Relaxed surfaces of Ba3ZnRuIrO9 (P-3m1)

Miller indices refer to the conventional cell with roughly a = 5.9 Å, c = 14.3 Å. A slab's termination, or an adsorbate's site, needn't be the most stable one. Unless it was free, the lattice is the bulk crystal's, which may come from another functional.

A (0001) slab (12 Ba, 4 Ir, 36 O, 4 Ru and 4 Zn atoms), relaxed in r2SCAN+rVV10 with the first 22 atoms held:
60
Lattice="5.7495 0 0 0 9.9729 0 0 0 29.9707" pbc="T T F"
Ru 2.875 1.628 12.809
Ru 0 6.614 12.809
Ba 0 3.292 13.718
Ba 2.875 8.278 13.718
O 1.478 0.824 13.807
O 4.271 0.824 13.807
O 2.875 3.25 13.797
O 1.397 5.81 13.807
O 4.353 5.81 13.807
O 0 8.236 13.797
Zn 2.875 4.946 14.985
Zn 0 9.932 14.985
O 0 1.655 16.174
O 1.397 4.081 16.164
O 4.353 4.081 16.164
O 2.875 6.642 16.174
O 1.478 9.068 16.164
O 4.271 9.068 16.164
Ba 2.875 1.613 16.253
Ba 0 6.6 16.253
Ru 0 3.277 17.161
Ru 2.875 8.264 17.161
Zn 3.044 4.872 8.547
O 4.765 5.49 8.766
O 2.683 3.087 8.864
O 1.689 5.987 9.11
O 5.682 8.145 9.116
O 1.441 0.719 9.218
O 4.277 0.811 9.203
Ba 2.845 8.398 9.234
Ba 0.043 3.064 9.255
Ir 0.067 6.587 10.044
Ir 2.879 1.565 10.116
O 0.083 5.094 11.423
O 4.407 7.251 11.391
Ba 0.001 9.925 11.426
O 2.891 0.083 11.49
O 1.55 2.379 11.454
O 4.201 2.441 11.488
O 1.272 7.4 11.46
Ba 2.883 4.936 11.622
Ba 2.883 4.956 18.349
O 1.272 2.492 18.51
O 0.083 4.797 18.547
O 1.55 7.512 18.516
O 4.201 7.45 18.482
O 2.891 9.809 18.481
Ba 0.001 9.939 18.545
O 4.407 2.64 18.58
Ir 0.067 3.304 19.927
Ir 2.879 8.326 19.855
Ba 2.845 1.494 20.737
Ba 0.043 6.827 20.715
O 4.277 9.08 20.768
O 1.441 9.173 20.752
O 5.682 1.747 20.854
O 1.689 3.904 20.861
O 2.683 6.804 21.106
O 4.765 4.401 21.205
Zn 3.044 5.02 21.424

A (10-10) slab (36 Ba, 12 Ir, 108 O, 12 Ru and 12 Zn atoms), relaxed in r2SCAN+rVV10 with the first 72 atoms held:
180
Lattice="11.5115 0 0 5.6852 14.1707 0 0 0 30.7366" pbc="T T F"
O 5.747 3.529 12.724
O 11.503 3.529 12.724
Ba 2.856 3.514 12.868
Ba 8.611 3.514 12.868
Zn 2.849 7.071 12.875
Zn 8.605 7.071 12.875
Ba 8.598 10.629 12.881
Ba 14.354 10.629 12.881
Zn 8.569 14.156 12.875
Zn 14.325 14.156 12.875
O 5.706 10.613 13.026
O 11.462 10.613 13.026
O 7.117 8.247 13.727
O 12.873 8.247 13.727
O 4.318 8.257 13.725
O 10.074 8.257 13.725
O 7.103 12.972 13.722
O 10.043 13 13.721
O 12.859 12.972 13.722
O 15.799 13 13.721
Ba 5.753 1.23 14.532
Ba 11.509 1.23 14.532
Ba 5.736 5.799 14.535
Ba 11.492 5.799 14.535
Ru 5.723 9.242 14.538
Ru 11.479 9.242 14.538
Ir 5.711 11.943 14.538
Ir 11.466 11.943 14.538
O 2.882 1.163 14.573
O 8.638 1.163 14.573
O 2.86 5.888 14.584
O 8.615 5.888 14.584
O 4.403 10.606 15.287
O 7.034 10.592 15.297
O 10.158 10.606 15.287
O 12.79 10.592 15.297
O 1.548 3.536 15.433
O 4.179 3.522 15.443
O 7.304 3.536 15.433
O 9.935 3.522 15.443
O 5.722 8.24 16.147
O 11.478 8.24 16.147
Ir 2.871 2.185 16.192
Ir 8.627 2.185 16.192
Ru 2.859 4.886 16.192
Ru 8.614 4.886 16.192
Ba 8.602 8.329 16.195
Ba 14.358 8.329 16.195
Ba 8.585 12.898 16.198
Ba 14.34 12.898 16.198
O 5.7 12.965 16.157
O 11.455 12.965 16.157
O 4.295 1.127 17.009
O 10.05 1.127 17.009
O 1.479 1.156 17.008
O 7.235 1.156 17.008
O 4.264 5.871 17.005
O 7.22 5.881 17.003
O 10.019 5.871 17.005
O 12.976 5.881 17.003
O 2.876 3.515 17.705
O 8.632 3.515 17.705
Ba 5.74 3.499 17.849
Ba 11.495 3.499 17.849
Zn 5.733 7.057 17.856
Zn 11.489 7.057 17.856
Ba 5.726 10.614 17.862
Ba 11.482 10.614 17.862
Zn 5.698 14.142 17.856
Zn 11.454 14.142 17.856
O 8.59 10.598 18.007
O 14.346 10.598 18.007
Ba 5.712 10.559 8.103
Ba 11.467 10.558 8.103
O 8.586 10.659 8.078
O 14.342 10.659 8.078
O 4.228 8.311 8.827
O 7.212 8.299 8.826
O 9.984 8.311 8.827
O 12.968 8.299 8.826
O 7.198 12.987 8.811
O 9.953 13.002 8.808
O 12.954 12.987 8.811
O 15.709 13.002 8.808
Ru 8.592 9.261 9.54
Ru 14.347 9.261 9.54
Ir 8.584 11.993 9.523
Ir 14.34 11.993 9.523
Ba 2.865 1.159 9.614
Ba 8.621 1.159 9.614
Ba 2.863 5.986 9.608
Ba 8.619 5.986 9.608
O 5.741 1.186 9.676
O 11.497 1.186 9.676
O 5.739 5.916 9.675
O 11.494 5.916 9.675
O 7.25 10.675 10.317
O 9.928 10.69 10.315
O 13.006 10.675 10.317
O 15.684 10.69 10.315
O 4.405 3.528 10.463
O 7.081 3.531 10.461
O 10.16 3.528 10.463
O 12.837 3.531 10.461
Ir 5.742 2.233 11.184
Ir 11.498 2.233 11.184
Ru 5.743 4.899 11.174
Ru 11.499 4.899 11.174
Ba 5.719 8.306 11.173
O 8.603 8.283 11.207
Ba 11.475 8.306 11.173
O 14.358 8.283 11.207
Ba 5.699 12.932 11.188
Ba 11.454 12.932 11.188
O 8.573 13.012 11.178
O 14.329 13.012 11.178
O 1.403 1.197 12.01
O 4.327 1.209 12.019
O 7.159 1.197 12.01
O 10.083 1.209 12.019
O 4.33 5.877 12.021
O 7.153 5.875 12.023
O 10.086 5.877 12.021
O 12.909 5.875 12.023
O 4.218 8.237 18.738
O 9.974 8.237 18.738
O 7.205 8.2 18.769
O 12.961 8.2 18.769
O 7.2 12.99 18.783
O 12.956 12.991 18.783
O 9.999 13.055 18.808
O 15.755 13.055 18.808
Ba 2.958 1.269 19.334
Ba 8.713 1.269 19.334
Ba 2.862 5.751 19.36
Ba 8.618 5.751 19.36
Ru 8.578 9.309 19.539
Ru 14.334 9.309 19.539
Ir 8.576 11.87 19.559
Ir 14.332 11.87 19.559
O 5.943 1.152 19.675
O 11.698 1.152 19.675
O 5.701 5.934 19.701
O 11.457 5.934 19.701
O 9.97 10.584 20.243
O 15.725 10.583 20.243
O 7.183 10.549 20.257
O 12.938 10.549 20.257
O 4.474 3.519 20.41
O 10.23 3.519 20.41
O 7.114 3.638 20.632
O 12.87 3.637 20.632
Ba 5.663 8.362 21.02
Ba 11.419 8.362 21.02
Ba 5.668 12.909 21.054
Ba 11.424 12.909 21.054
O 8.643 8.333 21.222
O 14.398 8.334 21.222
Ir 5.763 2.22 21.302
Ir 11.518 2.219 21.302
Ru 5.643 4.868 21.319
Ru 11.399 4.868 21.319
O 8.645 12.752 21.314
O 14.4 12.752 21.314
O 4.264 1.208 22.031
O 10.019 1.207 22.031
O 4.025 5.661 22.055
O 9.78 5.66 22.054
Zn 2.741 0.153 22.193
Zn 8.497 0.153 22.192
Zn 8.382 6.834 22.241
Zn 14.138 6.834 22.241
O 6.71 6.106 22.371
O 12.466 6.106 22.37
O 1.191 1.051 22.465
O 6.947 1.051 22.465
Ba 2.834 3.397 22.789
Ba 8.59 3.397 22.789
O 5.661 3.533 22.787
O 11.417 3.533 22.787

A (10-11) slab (24 Ba, 8 Ir, 72 O, 8 Ru and 8 Zn atoms, net moment 0.6 μB), relaxed in r2SCAN+rVV10 with the first 60 atoms held:
120
Lattice="5.7495 0 0 -2.8747 14.9956 0 0 0 33.8714" pbc="T T F"
Ba 0 3.312 12.612
Ba 2.875 8.41 12.635
O 1.57 0.871 12.711
O 4.18 0.871 12.711
O 2.875 3.373 12.678
O 1.397 5.882 12.666
O 4.353 5.882 12.666
O 0 8.334 12.765
Ir 0 14.358 12.99
O -1.405 13.127 13.408
O 1.405 13.127 13.408
Ru 0 6.562 13.752
Zn 2.875 11.733 13.82
Ru 2.875 1.91 13.887
O -1.405 10.34 14.232
O 1.405 10.34 14.232
Ir 0 9.109 14.65
O 2.875 0.138 14.875
O -1.305 7.6 14.929
O 1.305 7.6 14.929
Ba 0 0.061 15.005
O 1.478 2.589 14.973
O 4.271 2.589 14.973
O 0 5.098 14.962
Ba 2.875 5.159 15.028
O 2.875 12.267 15.805
Ba 0 12.366 15.811
Zn 0 3.42 16.176
Ba 2.875 9.47 16.541
O 0 9.569 16.547
Ba 2.875 1.681 17.324
Ba 0 6.779 17.347
O 0 1.742 17.39
O 1.478 4.251 17.378
O 4.271 4.251 17.378
O -1.57 14.236 17.423
O 1.57 14.236 17.423
O 2.875 6.703 17.477
Ir 2.875 12.727 17.702
O -1.47 11.496 18.12
O 1.47 11.496 18.12
Ru 2.875 4.931 18.464
Zn 0 10.102 18.532
Ru 0 0.279 18.6
O -1.47 8.709 18.944
O 1.47 8.709 18.944
Ir 2.875 7.478 19.362
O 1.57 5.969 19.641
O 4.18 5.969 19.641
O 2.875 13.502 19.587
O 1.397 0.958 19.686
O 4.353 0.958 19.686
Ba 0 3.528 19.74
O 2.875 3.467 19.674
Ba 0 13.425 19.717
O 0 10.636 20.517
Ba 2.875 10.735 20.523
Zn 2.875 1.789 20.888
Ba 0 7.839 21.253
O 2.875 7.938 21.259
O 0 4.92 8.012
Ba 2.875 4.978 7.978
Ba 0 9.78 8.028
O 1.485 7.471 8.052
O 4.264 7.471 8.052
O 2.875 9.953 8.09
O 1.275 2.362 8.158
O 4.474 2.362 8.158
Ir 0 0.807 8.432
O -1.447 14.623 8.527
O 1.447 14.623 8.527
Ru 2.875 8.153 9.021
Ru 0 3.494 9.122
Zn 0 13.39 9.173
O -1.409 11.942 9.476
O 1.409 11.942 9.476
Ir 2.875 10.785 9.868
O 0 1.622 10.18
Ba 2.875 1.709 10.222
O -1.561 9.307 10.201
O 1.561 9.307 10.201
O 1.413 4.184 10.267
O 4.337 4.184 10.267
Ba 0 6.675 10.267
O 2.875 6.745 10.317
O 0 13.895 11.104
Ba 2.875 13.931 11.107
Zn 2.875 5.027 11.429
Ba 0 11.068 11.806
O 2.875 11.225 11.768
Ba 0 0.017 21.87
Ba 2.875 5.157 22.034
O 1.379 2.537 22.154
O 4.37 2.537 22.154
O 0 4.988 22.166
O -1.367 12.668 22.198
O 1.367 12.668 22.198
O 2.875 0.089 22.301
Ir 0 11.157 22.389
O -1.39 9.848 22.749
O 1.39 9.848 22.749
Ru 0 3.329 23.249
Zn 2.875 8.494 23.262
Ru 0 13.507 23.412
O 1.392 7.014 23.566
O 4.358 7.014 23.566
Ir 0 5.725 24.068
Ba 2.875 1.914 24.331
O 1.402 4.279 24.339
O 4.348 4.279 24.339
Ba 2.875 11.6 24.331
O 0 11.71 24.338
O 0 1.872 24.544
O -1.331 14.15 24.648
O 1.331 14.15 24.648
Zn 0 0.084 24.922
Ba 0 8.979 24.934
O 2.875 8.985 25.204
Ba 2.875 6.384 25.662
O 0 6.403 25.826

A (10-12) slab (36 Ba, 12 Ir, 108 O, 12 Ru and 12 Zn atoms), relaxed in r2SCAN+rVV10 with the first 76 atoms held:
180
Lattice="11.5115 0 0 -0.0831 17.3454 0 0 0 29.3315" pbc="T T F"
O 2.793 14.588 12.508
O 8.548 14.588 12.508
Ba 2.842 5.836 12.645
Ba 8.598 5.836 12.645
O 2.815 8.74 12.599
Ba 5.7 8.662 12.594
O 8.571 8.74 12.599
Ba 11.456 8.662 12.594
Ba 5.657 14.492 12.617
Ba 11.412 14.492 12.617
O 5.683 11.588 12.663
O 11.439 11.588 12.663
Ba 2.798 11.667 12.668
Ba 8.554 11.667 12.668
O 5.706 5.74 12.754
O 11.462 5.74 12.754
Ru 5.723 3.75 13.205
Ru 11.479 3.75 13.205
O 1.382 16.928 13.293
O 4.181 16.918 13.288
O 7.137 16.928 13.293
O 9.936 16.918 13.288
O 5.722 2.006 13.946
O 11.478 2.006 13.946
Ba 2.846 2.051 14.037
Ba 8.602 2.051 14.037
O 1.278 4.418 14.602
O 4.403 4.436 14.601
O 7.034 4.418 14.602
O 10.158 4.436 14.601
O 1.34 10.161 14.637
O 7.096 10.161 14.637
Ir 5.672 11.496 14.575
Ir 11.428 11.496 14.575
Zn 5.733 0.055 14.666
Zn 11.489 0.055 14.666
O 1.347 7.272 14.68
O 4.287 7.296 14.695
O 7.103 7.272 14.68
O 10.043 7.296 14.695
Zn 2.814 8.728 14.666
Zn 8.569 8.728 14.666
O 4.28 10.184 14.652
O 10.036 10.184 14.652
O 1.225 13.02 14.73
O 4.349 13.038 14.73
O 6.98 13.02 14.73
O 10.105 13.038 14.73
Ir 5.711 5.96 14.756
Ir 11.466 5.96 14.756
Ba 2.781 15.405 15.294
Ba 8.537 15.405 15.294
O 5.661 15.451 15.385
O 11.416 15.451 15.385
O 1.447 0.538 16.043
O 4.246 0.529 16.039
O 7.202 0.538 16.043
O 10.001 0.529 16.039
Ru 5.66 13.706 16.126
Ru 11.415 13.706 16.126
O 5.677 11.716 16.577
O 11.433 11.716 16.577
Ba 5.726 2.964 16.714
Ba 11.482 2.964 16.714
Ba 2.829 5.789 16.664
Ba 8.585 5.789 16.664
O 5.7 5.868 16.668
O 11.455 5.868 16.668
O 2.812 8.716 16.732
O 8.568 8.716 16.732
Ba 5.683 8.794 16.737
Ba 11.438 8.794 16.737
Ba 2.785 11.62 16.687
Ba 8.541 11.62 16.687
O 2.835 2.868 16.823
O 8.59 2.868 16.823
O 1.374 6.202 8.066
O 4.284 6.208 8.059
O 7.129 6.202 8.066
O 10.04 6.208 8.059
Ba 5.71 8.502 8.632
Ba 11.466 8.502 8.632
O 2.815 8.486 8.729
O 8.571 8.486 8.729
Ru 2.832 6.492 9.065
Ru 8.587 6.492 9.065
O 2.836 4.712 9.964
O 8.592 4.712 9.964
Ba 5.709 5.053 10.043
Ba 11.465 5.053 10.043
O 1.342 12.976 10.2
O 7.098 12.976 10.201
O 1.525 7.304 10.578
O 4.131 7.297 10.57
O 7.281 7.303 10.578
O 9.887 7.297 10.57
O 1.353 10.084 10.588
O 4.297 10.065 10.565
O 7.109 10.084 10.588
O 10.053 10.065 10.565
Ir 2.694 14.168 10.601
Ir 8.45 14.168 10.601
Ir 2.824 8.84 10.664
Ir 8.58 8.84 10.664
Zn 5.654 11.63 10.661
Zn 11.41 11.63 10.661
O 4.16 12.956 10.713
O 9.916 12.956 10.713
O 4.02 15.769 10.743
O 9.776 15.769 10.743
Zn 2.842 2.96 10.81
Zn 8.597 2.96 10.81
O 1.445 15.793 10.76
O 7.201 15.793 10.76
O 2.86 1.043 11.225
O 8.616 1.043 11.225
Ba 5.73 0.714 11.322
Ba 11.485 0.714 11.322
O 1.286 3.34 11.905
O 7.042 3.34 11.905
O 4.375 3.369 11.925
O 10.131 3.369 11.925
Ru 2.773 16.568 11.976
Ru 8.529 16.568 11.976
Ru 2.844 0.892 17.334
Ru 8.6 0.892 17.334
O 1.242 14.082 17.43
O 4.339 14.103 17.444
O 6.998 14.082 17.43
O 10.095 14.103 17.444
O 2.771 16.398 18.035
O 8.527 16.398 18.035
Ba 5.643 16.636 17.954
Ba 11.399 16.636 17.954
Zn 2.782 14.472 18.528
Zn 8.538 14.472 18.528
Ir 2.801 8.711 18.639
Ir 8.557 8.711 18.639
O 1.477 1.526 18.674
O 4.207 1.54 18.672
O 7.232 1.526 18.674
O 9.963 1.54 18.672
O 1.448 4.421 18.701
O 4.218 4.423 18.693
O 7.204 4.421 18.701
O 9.974 4.423 18.693
O 1.414 7.379 18.713
O 4.215 7.377 18.708
O 7.17 7.379 18.713
O 9.971 7.377 18.708
Ir 2.835 3.035 18.837
Ir 8.591 3.035 18.837
Zn 5.692 5.924 18.821
Zn 11.448 5.924 18.821
O 1.49 10.212 18.785
O 4.099 10.205 18.781
O 7.245 10.212 18.785
O 9.854 10.205 18.781
Ba 5.668 12.368 19.312
Ba 11.424 12.368 19.312
O 2.787 12.762 19.459
O 8.543 12.762 19.459
Ru 2.788 10.965 20.335
Ru 8.544 10.965 20.334
Ba 5.708 3.243 20.546
Ba 11.464 3.243 20.546
Ba 2.824 5.948 20.56
Ba 8.58 5.948 20.56
O 2.8 8.91 20.631
O 8.556 8.91 20.631
O 2.833 3.19 20.708
O 8.589 3.19 20.708
Ba 5.677 8.803 20.688
Ba 11.433 8.803 20.688
O 5.701 5.848 20.812
O 11.457 5.848 20.812
O 1.338 11.22 21.335
O 4.245 11.219 21.326
O 7.094 11.22 21.335
O 10.001 11.219 21.326

A (10-11) slab (24 Ba, 8 Ir, 72 O, 8 Ru and 8 Zn atoms, net moment 0.9 μB), relaxed in r2SCAN+rVV10 with the first 65 atoms held:
120
Lattice="5.7495 0 0 -2.8747 14.9956 0 0 0 35.0198" pbc="T T F"
O 0 0.534 12.241
Ba 2.875 0.632 12.247
Zn 0 6.682 12.612
Ba 2.875 12.732 12.977
O 0 12.831 12.983
Ba 2.875 4.943 13.761
O 0 5.005 13.826
O 1.478 7.513 13.815
O 4.271 7.513 13.815
Ba 0 10.041 13.783
O 1.305 2.502 13.859
O 4.444 2.502 13.859
O 2.875 9.965 13.913
Ir 0 0.994 14.139
O -1.47 14.758 14.556
O 1.47 14.758 14.556
Ru 2.875 8.193 14.901
Ru 0 3.541 15.036
Zn 0 13.365 14.968
O -1.47 11.971 15.38
O 1.47 11.971 15.38
Ir 2.875 10.74 15.798
O 0 1.769 16.023
O 1.397 4.22 16.122
O 4.353 4.22 16.122
O 2.875 6.729 16.11
O -1.57 9.231 16.077
O 1.57 9.231 16.077
Ba 2.875 1.692 16.153
Ba 0 6.79 16.176
O 0 13.898 16.953
Ba 2.875 13.997 16.959
Zn 2.875 5.051 17.324
Ba 0 11.101 17.689
O 2.875 11.2 17.695
Ba 0 3.312 18.473
O 2.875 3.373 18.538
O 1.397 5.882 18.527
O 4.353 5.882 18.527
Ba 2.875 8.41 18.495
O 1.57 0.871 18.571
O 4.18 0.871 18.571
O 0 8.334 18.625
Ir 0 14.358 18.851
O -1.405 13.127 19.268
O 1.405 13.127 19.268
Ru 0 6.562 19.613
Ru 2.875 1.91 19.748
Zn 2.875 11.733 19.68
O -1.405 10.34 20.093
O 1.405 10.34 20.093
Ir 0 9.109 20.51
O 2.875 0.138 20.735
O 1.478 2.589 20.834
O 4.271 2.589 20.834
O 0 5.098 20.822
O -1.305 7.6 20.789
O 1.305 7.6 20.789
Ba 0 0.061 20.866
Ba 2.875 5.159 20.888
O 2.875 12.267 21.665
Ba 0 12.366 21.672
Zn 0 3.42 22.036
Ba 2.875 9.47 22.401
O 0 9.569 22.408
Zn 2.875 8.258 8.563
O 2.875 6.471 8.88
O -1.378 9.271 8.867
O 1.378 9.271 8.867
Ba 0 6.351 9.142
O 0 11.667 9.185
Ba 2.875 11.706 9.184
O 1.568 4.053 9.313
O 4.182 4.053 9.313
Ir 2.875 2.491 9.6
O 1.459 1.276 9.75
O 4.291 1.276 9.75
Ru 0 9.876 10.054
Zn 0 0.057 10.339
Ru 2.875 5.125 10.278
O -1.491 13.562 10.681
O 1.491 13.562 10.681
Ir 0 12.415 11.033
O 0 8.361 11.223
O 2.875 3.408 11.34
O -1.309 10.847 11.26
O 1.309 10.847 11.26
Ba 0 3.271 11.395
O 1.485 5.942 11.362
O 4.265 5.942 11.362
Ba 2.875 8.428 11.64
Ba 2.875 1.702 23.25
Ba 0 6.766 23.2
O 0 1.719 23.261
O 1.473 4.272 23.252
O 4.276 4.272 23.252
O -1.532 14.185 23.267
O 1.532 14.185 23.267
O 2.875 6.743 23.354
Ir 2.875 12.744 23.533
O -1.482 11.495 23.931
O 1.482 11.495 23.931
Ru 2.875 4.937 24.39
Ru 0 0.248 24.515
Zn 0 10.158 24.479
O -1.485 8.699 24.751
O 1.485 8.699 24.751
Ir 2.875 7.414 25.233
O 2.875 3.465 25.449
O 2.875 13.398 25.44
O 1.377 0.91 25.497
O 4.372 0.91 25.497
Ba 0 3.42 25.484
O 1.506 5.963 25.507
O 4.243 5.963 25.507
Ba 0 13.47 25.477
Ba 2.875 10.657 26.166
O 0 10.634 26.409
Ba 0 8.001 26.843
O 2.875 8.053 27.006

A (01-12) slab (36 Ba, 12 Ir, 108 O, 12 Ru and 12 Zn atoms), relaxed in r2SCAN+rVV10 with the first 76 atoms held:
180
Lattice="11.5115 0 0 -0.058 17.2986 0 0 0 29.4061" pbc="T T F"
O 2.863 2.81 12.539
O 8.619 2.81 12.539
O 2.838 8.632 12.624
O 8.594 8.632 12.624
Ba 5.718 8.733 12.613
Ba 11.473 8.733 12.613
Ba 5.727 2.881 12.666
Ba 11.483 2.881 12.666
Ba 2.852 5.709 12.713
Ba 8.607 5.709 12.713
O 5.731 5.809 12.701
O 11.487 5.809 12.701
Ba 2.842 11.561 12.66
Ba 8.598 11.561 12.66
O 5.706 11.632 12.787
O 11.462 11.632 12.787
O 1.466 0.48 13.328
O 4.282 0.458 13.345
O 7.222 0.48 13.328
O 10.038 0.458 13.345
Ir -0.045 13.59 13.258
Ir 5.711 13.59 13.258
O 5.7 15.358 13.992
O 11.455 15.358 13.992
Ba 2.829 15.327 14.064
Ba 8.585 15.327 14.064
Ru 5.73 5.916 14.594
Ru 11.486 5.916 14.594
O 4.403 12.929 14.639
O 10.158 12.929 14.639
Zn 0 0 14.703
Zn 5.756 0 14.703
O 4.42 4.376 14.75
O 10.175 4.376 14.75
O 1.38 7.19 14.691
O 4.336 7.197 14.684
O 7.135 7.19 14.691
O 10.092 7.197 14.684
Zn 2.849 8.649 14.703
Zn 8.605 8.649 14.703
O 1.362 10.101 14.723
O 4.318 10.109 14.715
O 7.117 10.101 14.723
O 10.074 10.109 14.715
O 1.278 12.923 14.656
O 7.034 12.923 14.656
O 1.295 4.37 14.767
O 7.051 4.37 14.767
Ru -0.032 11.382 14.813
Ru 5.723 11.382 14.813
Ba 2.869 1.971 15.342
Ba 8.625 1.971 15.342
O -0.002 1.941 15.414
O 5.754 1.941 15.414
Ir -0.013 3.708 16.148
Ir 5.743 3.708 16.148
O 1.416 16.841 16.061
O 4.231 16.819 16.078
O 7.171 16.841 16.061
O 9.987 16.819 16.078
O -0.008 5.667 16.619
O 5.747 5.667 16.619
Ba 2.856 5.737 16.747
Ba 8.611 5.737 16.747
O -0.033 11.489 16.705
O 5.722 11.489 16.705
Ba 2.846 11.59 16.693
Ba 8.602 11.59 16.693
Ba -0.029 14.418 16.74
Ba 5.726 14.418 16.74
Ba -0.02 8.565 16.794
Ba 5.736 8.565 16.794
O 2.86 8.666 16.782
O 8.615 8.666 16.782
O 2.835 14.488 16.867
O 8.59 14.488 16.867
O 1.394 11.154 8.051
O 4.264 11.16 8.05
O 7.15 11.154 8.051
O 10.019 11.16 8.051
O 2.832 8.887 8.737
Ba 5.709 8.851 8.673
O 8.588 8.887 8.737
Ba 11.465 8.851 8.673
Ir 2.83 10.83 9.129
Ir 8.586 10.83 9.129
O 2.829 12.606 9.972
O 8.585 12.606 9.972
Ba 5.709 12.349 10.069
Ba 11.464 12.349 10.069
O 1.458 4.365 10.606
O 4.253 4.359 10.618
O 7.214 4.365 10.606
O 10.009 4.359 10.618
O 1.364 7.296 10.597
O 4.305 7.299 10.602
O 7.12 7.296 10.597
O 10.061 7.299 10.602
O 1.524 10.093 10.564
O 4.142 10.095 10.56
O 7.279 10.093 10.564
O 9.898 10.095 10.56
O 1.558 1.57 10.68
O 4.16 1.56 10.718
O 7.313 1.57 10.68
O 9.916 1.56 10.718
Ru 2.845 3.122 10.663
Ru 8.6 3.122 10.663
Zn 5.721 5.745 10.725
Zn 11.476 5.745 10.725
Ru 2.834 8.486 10.705
Ru 8.59 8.486 10.705
Zn 2.827 14.393 10.87
Zn 8.583 14.393 10.87
O 2.764 16.309 11.245
O 8.52 16.309 11.245
Ba 5.673 16.59 11.364
Ba 11.429 16.59 11.364
O 4.418 14.023 11.838
O 10.173 14.023 11.838
O 1.259 13.987 11.866
O 7.015 13.987 11.866
Ir 2.861 0.834 11.986
Ir 8.617 0.834 11.986
Ir 2.844 16.436 17.395
Ir 8.6 16.436 17.395
O 1.298 3.263 17.543
O 4.429 3.298 17.518
O 7.054 3.263 17.543
O 10.185 3.298 17.518
Ba 0.029 0.769 18
Ba 5.785 0.769 18
O 2.915 0.991 18.098
O 8.671 0.991 18.098
Zn 2.875 2.918 18.591
Zn 8.63 2.918 18.591
Ru 2.864 8.716 18.67
Ru 8.62 8.716 18.67
O 1.458 12.973 18.742
O 4.233 12.955 18.747
O 7.214 12.973 18.742
O 9.989 12.955 18.747
O 1.557 7.189 18.821
O 4.172 7.191 18.816
O 7.312 7.189 18.821
O 9.928 7.191 18.816
O 1.469 10.009 18.761
O 4.256 10.008 18.763
O 7.225 10.009 18.761
O 10.011 10.008 18.763
O 1.511 15.791 18.75
O 4.204 15.768 18.778
O 7.267 15.791 18.75
O 9.96 15.768 18.778
Zn -0.017 11.453 18.885
Zn 5.739 11.453 18.885
Ru 2.861 14.276 18.915
Ru 8.617 14.276 18.915
Ba -0.007 4.96 19.347
Ba 5.749 4.96 19.347
O 2.873 4.634 19.508
O 8.629 4.634 19.508
Ir 2.867 6.497 20.324
Ir 8.623 6.497 20.324
Ba -0.021 14.148 20.637
Ba 5.735 14.148 20.637
O 2.864 8.505 20.705
O 8.619 8.505 20.705
Ba -0.013 8.575 20.739
Ba 5.743 8.575 20.739
Ba 2.859 11.42 20.665
Ba 8.614 11.42 20.665
O 2.852 14.115 20.784
O 8.608 14.115 20.784
O -0.021 11.547 20.876
O 5.735 11.547 20.876
O 1.374 6.196 21.295
O 4.363 6.202 21.292
O 7.13 6.196 21.295
O 10.119 6.202 21.292
